Relaxed point defects in MgIrO4 (Cmmm)

Each is one defect in a periodic cell, named by the atoms that it adds and removes. Nearby atoms may have rearranged, and its site needn't be the most stable one. Unless it was free, the lattice is the bulk crystal's, which may come from another functional.

One O vacancy (Ir12Mg12O47, net moment 14 μB), relaxed in r2SCAN:
71
Lattice="0 0 9.2922 -6.3921 -6.5549 3.0974 9.5881 -3.2775 0" pbc="T T T"
O 3.143 -1.208 0.072
Ir -0.002 -3.272 1.548
O 1.836 -3.296 1.543
O 4.577 -3.26 1.55
Ir 6.416 -3.269 1.548
O 8.306 -3.28 1.549
O -1.837 -3.284 1.557
Mg 0.112 -6.55 3.038
O 3.142 -1.208 3.024
O 0.035 -8.603 3.088
O 3.222 -7.812 3.107
Mg 6.408 -6.537 3.105
O 3.205 -5.348 3.091
O 0.01 -4.499 3.094
O 6.409 -4.489 3.104
Mg 3.18 -3.297 3.075
O 0.014 -2.032 3.086
O -3.246 -5.344 3.168
Mg 9.389 -3.281 3.223
Ir -2.913 -6.553 4.646
O -1.149 -6.557 4.647
O 1.389 -6.562 4.646
Ir 3.222 -6.569 4.646
O 5.051 -6.546 4.642
O -1.827 -3.271 4.646
Ir 0.012 -3.274 4.646
O 1.846 -3.271 4.635
O 4.509 -3.255 4.612
Ir 6.338 -3.267 4.653
O 8.175 -3.277 4.745
O -3.246 -5.344 6.124
O 0.036 -8.601 6.203
O 3.222 -7.808 6.186
Mg 6.404 -6.537 6.188
O 3.208 -5.341 6.199
O 0.022 -4.5 6.197
O 6.297 -4.496 6.194
Mg 3.181 -3.281 6.196
O 0.019 -2.053 6.194
O 3.167 -1.211 6.195
Mg 0.011 -0.006 6.194
Mg 0.112 -6.552 6.254
O 8.175 -3.279 7.643
O -5.076 -6.561 7.689
Ir -3.235 -6.555 7.736
Ir 3.23 -6.569 7.749
O 5.063 -6.571 7.732
O -1.389 -6.549 7.689
O -1.833 -3.276 7.734
Ir 0.005 -3.273 7.742
Ir 6.339 -3.27 7.737
O 1.388 -6.572 7.788
O 1.839 -3.274 7.759
O 4.509 -3.254 7.776
Mg 9.388 -3.282 9.166
O -0.091 -8.594 9.293
O 3.25 -7.794 9.291
Mg -0.03 -6.55 9.292
O -3.226 -5.345 9.291
O 3.243 -5.345 9.294
O -0.015 -4.499 9.292
O 6.408 -4.494 9.285
Mg -3.181 -3.276 9.291
Mg 3.184 -3.294 9.312
O 0.004 -2.032 9.303
Ir -3.236 -6.555 10.847
O 1.388 -6.576 10.797
Ir 3.23 -6.573 10.835
O -5.077 -6.561 10.895
O 5.064 -6.568 10.855
O -1.39 -6.549 10.894
